Relaxed structures from a DFT study of interstitial H near the interface of HfO2/SiO2 on Si(110)

They can include metastable forms and reference structures, such as a clean host or a free molecule. Learned potentials proposed many of the starting structures, and made any amorphous part.

A periodic cell (H9Hf68O260Si244, charge -1), relaxed in HSE06:
581
Lattice="10.8885 11.549 0 -10.8885 11.549 0 -0.6497 0.8591 35.8661" pbc="T T T"
Si 2.386 5.856 0.163
Si -8.336 9.847 0.246
Si 2.528 9.85 0.23
Si 2.398 17.386 0.174
Si -2.879 6.009 0.28
Si 1.159 7.907 0.337
Si -4.189 7.98 0.282
Si 6.724 7.964 0.267
Si 7.904 10.034 0.335
Si -2.862 17.532 0.326
Si 1.174 19.443 0.31
Si -2.996 10.043 0.359
Si -4.132 15.512 0.388
Si 6.768 15.508 0.356
Si 1.107 3.939 0.541
Si -4.399 11.936 0.534
Si 6.501 11.928 0.524
Si -2.789 13.6 0.548
Si 8.114 13.592 0.507
Si -8.3 13.685 0.468
Si 2.584 13.679 0.491
Si -9.646 11.765 0.552
Si 1.229 11.769 0.561
Si 1.104 15.482 0.56
Si 3.916 5.964 2.079
Si 3.925 17.504 2.087
Si -5.592 7.905 2.201
Si 5.305 7.903 2.181
Si -7.011 9.794 2.235
Si 3.885 9.796 2.206
Si -1.556 5.976 2.273
Si -0.176 7.914 2.3
Si -1.567 9.852 2.285
Si -5.551 15.617 2.293
Si 5.357 15.613 2.28
Si -1.55 17.528 2.308
Si -0.163 19.463 2.283
Si -1.555 21.401 2.265
Si -0.113 0.166 2.448
Si -1.445 2.093 2.414
Si -0.194 4.055 2.449
Si 5.182 11.749 2.402
Si -5.72 11.752 2.408
Si -1.451 13.644 2.441
Si -6.968 13.725 2.386
Si 3.936 13.723 2.39
Si -0.124 11.714 2.457
Si -0.196 15.602 2.466
Si 2.586 5.989 4.113
Si 2.591 17.533 4.118
Si -2.883 5.995 4.211
Si -4.275 7.891 4.174
Si 1.185 7.893 4.218
Si 6.613 7.895 4.162
Si -8.325 9.793 4.209
Si -2.901 9.808 4.223
Si 2.569 9.792 4.19
Si 7.996 9.806 4.206
Si -4.256 11.733 4.247
Si 6.641 11.731 4.24
Si -4.234 15.621 4.237
Si 6.661 15.618 4.231
Si -2.887 17.546 4.228
Si 1.188 19.438 4.21
Si 1.202 4.091 4.31
Si -9.645 11.732 4.31
Si 1.247 11.731 4.308
Si -8.354 13.707 4.274
Si -2.911 13.667 4.269
Si 2.543 13.704 4.277
Si 7.987 13.665 4.253
Si 1.209 15.635 4.318
Si -1.532 5.99 6.141
Si 3.911 5.981 6.092
Si -5.61 7.89 6.11
Si 5.277 7.893 6.097
Si -6.955 9.812 6.133
Si 3.933 9.815 6.122
Si 5.28 11.748 6.145
Si -5.608 15.613 6.14
Si 5.286 15.61 6.137
Si -1.531 17.537 6.148
Si 3.914 17.526 6.098
Si -0.15 19.441 6.149
Si -1.531 21.358 6.141
Si -1.524 2.13 6.177
Si -0.169 4.07 6.222
Si -0.152 7.896 6.158
Si -1.534 9.811 6.153
Si -5.614 11.749 6.153
Si -0.17 11.742 6.163
Si 10.717 11.742 6.162
Si -6.959 13.687 6.158
Si -1.525 13.678 6.184
Si 3.934 13.684 6.163
Si -0.168 15.616 6.226
Si -2.902 5.986 8.046
Si -4.282 7.891 8.043
Si 6.607 7.893 8.028
Si -9.663 11.746 8.028
Si 1.223 11.747 8.032
Si -2.904 17.535 8.046
Si 1.207 4.056 8.141
Si 2.576 5.97 8.063
Si 1.226 7.909 8.067
Si -8.306 9.824 8.068
Si -2.917 9.811 8.073
Si 2.582 9.828 8.061
Si 7.973 9.811 8.059
Si -4.26 11.754 8.071
Si 6.632 11.756 8.061
Si -8.319 13.684 8.073
Si -2.892 13.681 8.109
Si 2.572 13.683 8.08
Si 8 13.683 8.106
Si -4.255 15.603 8.063
Si 1.208 15.601 8.144
Si 6.635 15.603 8.064
Si 2.578 17.515 8.069
Si 1.229 19.454 8.058
Si -1.474 6.004 9.906
Si 5.243 7.894 9.947
Si -0.193 11.732 9.871
Si -1.473 17.55 9.901
Si -0.189 23.282 9.867
Si -1.481 2.129 10.014
Si 3.912 5.939 10.027
Si -5.643 7.889 9.968
Si -0.139 7.925 9.976
Si -6.983 9.828 10.034
Si -1.541 9.821 9.985
Si 3.906 9.833 10.027
Si -5.627 11.755 9.981
Si 5.266 11.758 9.971
Si -6.999 13.691 10.02
Si -1.488 13.674 10.015
Si 3.889 13.69 10.031
Si -5.586 15.582 10.002
Si 5.304 15.582 10.006
Si 3.91 17.485 10.037
Si -0.138 19.471 9.962
Si -1.535 21.37 9.967
Si -0.16 4.079 10.074
Si -0.164 15.623 10.071
Si -2.799 6.009 11.796
Si -4.19 7.884 11.8
Si 6.703 7.891 11.768
Si -9.763 11.736 11.75
Si 1.113 11.733 11.759
Si 6.674 11.777 11.836
Si -8.521 13.723 11.846
Si -4.033 15.575 11.792
Si 6.858 15.581 11.796
Si -2.809 17.556 11.781
Si 1.238 7.875 11.888
Si -2.863 9.829 11.947
Si 8.037 9.833 11.928
Si -4.231 11.77 11.857
Si 2.363 13.72 11.863
Si 1.236 19.421 11.874
Si 2.544 5.95 11.983
Si -8.369 9.844 11.972
Si 2.515 9.85 11.964
Si -2.789 13.605 11.974
Si 8.109 13.616 11.977
Si 2.54 17.494 11.992
Si 1.031 4.077 12.13
Si 1.024 15.623 12.126
Si -5.516 15.66 13.512
Si 5.376 15.664 13.518
Si -5.742 11.983 13.615
Si 5.16 11.995 13.583
Si -7.049 13.899 13.588
Si 3.844 13.904 13.599
Si -5.497 8.011 13.713
Si 5.389 8.027 13.669
Si 4.101 9.939 13.727
Si -0.146 11.697 13.708
Si -0.128 23.276 13.697
Si -1.608 6.002 13.801
Si 4.08 6.022 13.785
Si -0.082 7.795 13.801
Si -6.795 9.92 13.754
Si -1.626 17.549 13.783
Si 4.072 17.563 13.803
Si -0.094 19.334 13.775
Si -1.4 21.254 13.836
Si -1.425 9.681 13.86
Si -1.667 1.909 14.112
Si -1.675 13.441 14.102
Si -0.473 15.541 14.128
Si -0.45 4.002 14.152
O 1.222 11.825 14.669
O -9.652 11.888 14.663
H 5.897 12.227 14.825
H -2.603 6.205 14.889
O 6.358 8.382 14.943
H -5.021 12.225 14.865
H -2.619 17.759 14.872
O -4.55 8.327 15.014
O 3.318 14.337 15.131
O -7.599 14.352 15.107
O 0.814 7.835 15.207
O -5.257 15.519 15.178
O 5.651 15.519 15.179
O 0.821 19.331 15.171
O 3.513 5.493 15.269
O -2.151 9.302 15.297
O 3.519 17.023 15.288
O -2.152 20.928 15.269
O -7.061 9.697 15.372
O 3.884 9.731 15.356
O -2.647 13.02 15.387
O 8.257 13.043 15.406
O 0.194 15.782 15.637
O 0.22 4.252 15.662
Si -6.779 15.599 15.825
Si 4.135 15.589 15.849
Si 7.263 9.275 15.936
Si -3.618 9.215 15.992
O -4.022 10.787 16.124
O 6.845 10.837 16.131
Si -9.635 11.532 16.228
Si 1.262 11.545 16.249
O 0.435 21.692 16.32
O 0.429 10.172 16.442
Si 0.906 20.163 16.544
Si 0.932 8.64 16.597
Si -3.25 12.131 16.632
Si 7.637 12.167 16.651
Si -7.465 9.888 16.905
Si 3.467 9.926 16.883
O -8.203 11.334 16.932
O 2.716 11.361 16.91
O -10.392 12.676 17.014
O 0.563 12.752 16.99
Si -0.169 4.503 17.203
O 2.446 8.692 17.161
Si -0.203 16.053 17.171
O 2.389 20.211 17.184
O 7.169 8.527 17.343
O -1.577 16.906 17.319
O -1.52 5.39 17.37
O -3.698 8.508 17.421
O -6.843 15.486 17.409
O 4.1 15.487 17.433
O -4.336 12.969 17.515
O -2.06 11.67 17.626
O 8.81 11.656 17.642
O 6.596 13.03 17.564
O -0.093 19.603 17.65
O 0.012 8.021 17.736
O -0.497 3.147 18.008
O 1.014 5.242 18.02
O -0.49 14.715 18.019
O 0.957 16.847 17.956
O -6.387 9.892 18.102
O 4.54 9.942 18.091
Si 0.47 1.928 18.39
Si 0.524 13.528 18.384
O -3.885 17.483 18.617
Si -2.226 5.788 18.749
O -3.816 5.932 18.747
Si -2.3 17.323 18.682
O -8.96 13.867 18.982
O 1.964 13.958 18.992
Si -4.357 13.393 19.088
O -1.93 18.895 19.124
O -1.866 7.362 19.182
Si 6.571 13.413 19.153
Hf -4.062 19.517 19.177
Si -0.428 19.555 19.206
Hf -3.964 8 19.307
Si -0.361 8.014 19.29
O -3.619 14.79 19.281
Hf -7.241 15.266 19.323
O 7.347 14.776 19.415
Hf 3.71 15.352 19.365
Hf 9.123 11.14 19.503
Hf -1.687 11.165 19.486
O -0.109 1.027 19.641
Si 1.22 5.504 19.63
O 4.748 7.924 19.647
Si 4.232 9.508 19.648
O -0.027 12.586 19.612
Si 1.201 17.088 19.559
O -6.06 7.936 19.748
Si -6.609 9.505 19.682
O -5.871 13.617 19.731
O 2.781 17.101 19.742
O 2.81 5.555 19.822
O 5.061 13.659 19.779
O 7.721 9.645 19.874
O -3.074 9.701 19.907
O 0.583 6.949 20.042
O -0.439 9.464 19.996
O 7.298 12.194 19.994
O -3.543 12.256 19.954
O 0.571 18.547 19.955
O -0.518 20.982 19.964
O -1.839 5.013 20.111
O 2.748 9.851 20.113
O -1.941 16.58 20.074
O -8.097 9.783 20.189
O 0.574 4.302 20.488
O 0.507 15.961 20.475
O -5.898 16.342 20.491
O 5.047 16.461 20.554
O 5.264 10.123 20.726
O -5.55 10.202 20.672
Hf -3.925 16.133 20.706
Hf -3.855 4.658 20.783
O -4.218 18.295 20.995
O -4.093 6.851 21.132
Hf -9.307 13.057 21.073
Hf 1.657 13.06 21.053
O -7.907 14.522 21.109
O 3.041 14.551 21.122
Hf 4.446 6.652 21.407
O 9.044 11.26 21.542
O -1.757 11.379 21.51
Hf -6.216 6.757 21.557
Hf 6.928 10.772 21.617
Hf -3.913 10.917 21.6
O -7.748 12.068 21.784
O 3.208 12.07 21.787
Hf -0.815 16.382 21.935
Hf -0.8 4.589 21.957
O 3.054 7.978 21.988
O -10.178 11.215 21.998
O 0.761 11.258 21.984
Hf -6.319 13.693 21.972
Hf 4.63 13.699 21.974
O -4.51 14.629 22.034
O -1.347 7.575 22.143
Hf 2.478 10.032 22.125
O 6.408 14.675 22.107
O -1.359 18.888 22.096
Hf -8.41 10.045 22.168
O 3.275 19.618 22.213
Hf -0.899 20.926 22.218
Hf -0.882 9.526 22.285
O -2.755 5.101 22.51
O -2.888 16.594 22.522
O -3.061 9.439 22.637
O -5.294 12.049 22.61
O 5.676 12.037 22.607
O -3.068 20.726 22.57
O 0.976 2.189 22.828
O -1.489 2.832 22.757
O 3.373 5.585 22.785
O 1.038 13.754 22.788
O -1.412 14.573 22.755
O 3.503 17.195 22.843
Hf -3.207 18.665 22.821
O 0.505 5.572 22.936
O 0.962 20.283 22.866
O 0.961 8.835 22.966
O 0.61 17.131 22.971
Hf -2.97 7.202 23.145
O 5.575 7.398 23.089
Hf 10.13 12.391 23.249
Hf -0.734 12.531 23.206
O -5.131 7.41 23.251
Hf 1.743 7.003 23.436
Hf 1.849 18.535 23.496
O 3.763 10.016 23.736
O -2.72 12.547 23.679
O -7.157 14.438 23.726
Hf -3.317 14.514 23.718
O 3.786 14.478 23.719
O -7.186 10.104 23.824
Hf 7.556 14.411 23.831
O 8.215 12.438 23.907
O -1.07 21.982 23.876
O -0.955 10.622 23.965
Hf 4.916 11.662 24.531
O 6.041 16.114 24.522
O -4.951 16.245 24.461
Hf -6.92 16.419 24.544
Hf 4.856 8.496 24.618
Hf -6.076 8.551 24.598
O 6.262 10.116 24.565
O -4.716 10.189 24.572
Hf -5.971 11.764 24.567
Hf 4.087 16.383 24.56
Hf 1.91 13.91 24.711
O -2.312 6.065 24.814
O 3.303 7.118 24.803
O -2.211 8.47 24.807
O 6.034 13.361 24.835
O -4.826 13.451 24.791
Hf -9.01 13.858 24.758
O -2.556 18.259 24.75
O 3.363 18.673 24.935
O -10.688 12.661 25.01
O 0.144 12.877 24.99
Hf -2.721 10.427 25.101
O 3.082 12.344 25.19
O 2.13 15.885 25.248
O 2.055 4.278 25.285
O 0.623 6.754 25.335
O -7.78 12.354 25.292
Hf 8.268 10.526 25.375
O 0.722 18.382 25.36
O -2.958 15.089 25.641
O -2.948 3.323 25.763
O -4.928 6.981 26.008
Hf -3.761 17.011 26.013
O -5.054 18.633 25.979
O -1.228 20.721 25.99
Hf -3.682 5.305 26.115
Hf -1.15 7.314 26.074
Hf -1.076 18.858 26.117
O -1.979 11.833 26.291
H -0.212 9.099 26.369
O 8.918 11.972 26.475
O -6.288 9.198 26.576
O 4.49 9.235 26.565
O -5.619 11.797 26.628
O 5.145 11.756 26.581
O 3.841 5.431 26.655
Hf -4.471 13.928 26.729
O 3.957 16.913 26.671
Hf 1.673 5.697 26.833
O 1.623 13.647 26.84
Hf 6.424 13.744 26.796
Hf 1.8 17.243 26.814
O -3.432 9.766 26.926
Hf -0.166 12.059 26.947
O -9.305 13.573 26.9
O 7.322 9.874 27.029
Hf -10.98 12.033 27.066
O -6.493 14.112 27.222
O 1.672 10.868 27.302
O 4.404 14.055 27.251
O -2.313 17.692 27.329
O -2.333 6.199 27.405
Hf -6.334 7.305 27.424
Hf 4.424 7.362 27.442
O -9.129 10.801 27.38
Hf -7.624 12.322 27.43
Hf 3.179 12.323 27.367
O -4.69 15.851 27.402
O 2.423 7.561 27.545
O 6.294 15.643 27.541
O 0.153 16.256 27.537
O 0.103 4.598 27.581
O 2.513 19.08 27.63
Hf -5.024 10.188 27.857
Hf 5.701 10.259 27.907
O -0.085 7.264 27.962
O -0.098 18.956 27.982
Hf 1.018 9.025 28.109
Hf 1.165 20.555 28.281
O -0.485 13.334 28.354
Hf 4.406 15.701 28.431
Hf -6.526 15.76 28.416
O -0.426 1.711 28.506
O 2.423 4.555 28.484
O -0.555 10.461 28.454
O 6.758 12.695 28.456
O -4.026 13.201 28.476
O 2.458 16.088 28.461
O -0.467 21.974 28.51
Hf 1.013 14.58 28.63
Hf 1.019 3.022 28.696
O -5.43 8.49 28.902
O 5.329 8.532 28.898
Hf -1.114 5.661 28.991
O -6.548 11.411 29
O 4.184 11.397 28.984
Hf -1.124 17.201 28.963
O -6.017 17.638 29.021
O 4.954 17.587 29.005
O -8.255 13.344 29.262
O 2.56 13.357 29.253
O -2.924 11.247 29.595
O -2.648 4.617 29.742
O -2.628 16.115 29.688
Si -1.438 10.616 29.798
O 8.118 11.159 29.883
Si -3.579 12.699 29.927
Si -1.261 22.155 29.921
O 1.628 8.914 29.981
Si 7.272 12.531 29.983
O 0.187 15.852 30.108
O 1.778 20.499 30.09
O 0.183 4.301 30.152
O -1.748 9.145 30.291
O 4.661 14.781 30.324
O -6.234 14.854 30.314
Hf 4.038 12.639 30.549
O 8.222 13.703 30.518
O -1.397 20.689 30.496
Hf -5.5 7.199 30.608
Hf 5.352 7.267 30.596
Hf -6.778 12.663 30.564
O -2.521 13.695 30.606
O -1.148 6.731 30.669
O -1.212 18.226 30.651
O -0.584 11.477 30.858
O 5.964 12.347 30.901
O -4.851 12.491 30.885
O -3.662 19.247 30.923
O -0.331 23.057 30.879
Si -2.757 3.686 31.038
Si -2.705 15.249 31.037
O -3.662 7.506 31.11
Si -2.105 7.889 31.214
Si -2.094 19.44 31.215
O 3.908 8.375 31.281
O -6.869 8.361 31.368
Si 2.308 8.468 31.383
Si 2.43 20.015 31.5
O 0.399 13.828 31.645
O 0.481 2.309 31.709
Si 0.032 3.872 31.718
Si 0.048 15.415 31.677
Si -5.68 15.603 31.694
Si 5.175 15.558 31.706
O 4.835 17.108 31.661
O -5.972 17.165 31.686
O -4.089 15.398 31.843
O 1.744 7.023 31.875
O 6.767 15.39 31.881
O 1.808 18.579 31.921
O -1.534 3.974 32.089
O -7.565 11.768 32.132
O 3.219 11.77 32.102
Si -0.287 12.424 32.113
O -1.501 15.607 32.083
Si -11.042 12.434 32.166
O 1.94 9.486 32.579
O 1.099 16.186 32.635
O 1.042 4.669 32.691
O -1.861 8.377 32.742
O 2.049 21.043 32.677
O -6.449 14.705 32.831
O 4.401 14.665 32.838
O -1.995 19.763 32.801
O 9.317 12.625 32.923
O -1.649 12.667 32.946
Si 2.211 10.986 33.089
O 0.782 11.727 33.085
Si 1.255 6.212 33.165
Si -8.559 11.008 33.152
O -9.983 11.764 33.169
Si 1.293 17.714 33.169
O -0.197 6.645 33.702
O -0.171 18.141 33.67
Si -1.323 7.712 34.086
Si -1.316 19.168 34.107
O 2.252 6.429 34.454
Si -1.934 12.71 34.522
Si 8.968 12.688 34.493
Si -6.521 14.639 34.452
Si 4.347 14.615 34.459
O 2.269 17.92 34.472
O -8.096 10.909 34.719
O 2.686 10.888 34.654
O -2.504 6.929 34.865
H 5.177 8.782 34.94
O -2.711 11.342 34.933
O 8.177 11.325 34.895
O 8.146 14.027 34.911
O -8.063 14.636 34.94
H -5.741 8.811 34.959
O -0.658 8.848 35.028
O 5.028 13.246 35.015
O -5.843 13.268 35.011
O -2.746 14.048 34.957
O 2.81 14.623 34.956
O -5.767 15.981 34.981
O 5.112 15.959 34.97
O -2.424 18.365 34.964
O -0.634 20.347 34.989
O -0.517 1.249 35.244
O -0.508 12.816 35.234
H -0.501 4.618 35.282
H -0.488 16.155 35.29
